Computed properties of Pt2GaSi (P21/m)

The starting structure is a guess, made by putting other elements into another crystal's structure, and relaxing or resizing it with learned potentials.

Our DFT code relaxed the cell in r2SCAN, with our DFT code's soft PAW datasets, plane waves to 500 eV, Gaussian smearing of 0.1 eV. A copy was also relaxed with PBEsol (our DFT code) and the machine-learned potential PET-MAD-S 1.6.

Computing times, on virtual CPUs of a shared AMD EPYC server
Method | k-points | One run
r2SCAN (our DFT code) | 6×10×6 | 1.7 min on 1 CPU
r2SCAN (VASP) | 6×10×6 | not given
PBEsol (our DFT code) | 6×10×6 | 68 s on 1 CPU
MS1 (VASP) | 6×10×6 | not given
r2SCAN+SOC (our DFT code) | 6×10×6 | 80 s on 2 CPUs
HSE06 (our DFT code) | 6×10×6 | 51 s on 8 CPUs
PET-MAD-S 1.6 | n/a | under 1 s on 1 CPU
One run is the wall time to compute the 8-atom cell from scratch, at fixed geometry with those k-points, plus any analysis of its bands, orbitals and charges, which differs between methods.

The density of states is a broadened average over interpolated bands, and can be 20% or more from the value at the Fermi level itself.

The crystal is monoclinic (P21/m). Its primitive cell in extended XYZ format, in Å:
8
Lattice="5.5822 0 -0.0103 0 3.5412 0 -0.0227 0 6.2559" pbc="T T T"
Si 1.029 2.656 5.766
Si 4.53 0.885 0.479
Ga 3.791 2.656 3.584
Ga 1.769 0.885 2.661
Pt 5.573 2.656 1.771
Pt -0.014 0.885 4.475
Pt 2.814 2.656 1.149
Pt 2.746 0.885 5.097

Property | r2SCAN | PBEsol | PET-MAD-S 1.6
Formation energy (eV/atom) | −0.753 | −0.747 | −0.752
Volume per atom (Å³) | 15.46 | 15.26 | 15.62
Bulk modulus (GPa) | n/a | 178 | 146
Density of states at E_F (states/eV per atom) | 0.22 | 0.22 | n/a
Shear modulus (GPa) | n/a | 69 | 60
Debye temperature from elasticity (K) | n/a | 306 | 288
Highest phonon at Γ (cm⁻¹) | n/a | 401 | 359

It has no band gap in r2SCAN. It has none in HSE06 either.

At 0 K, PBEsol finds no imaginary vibration at the zone centre.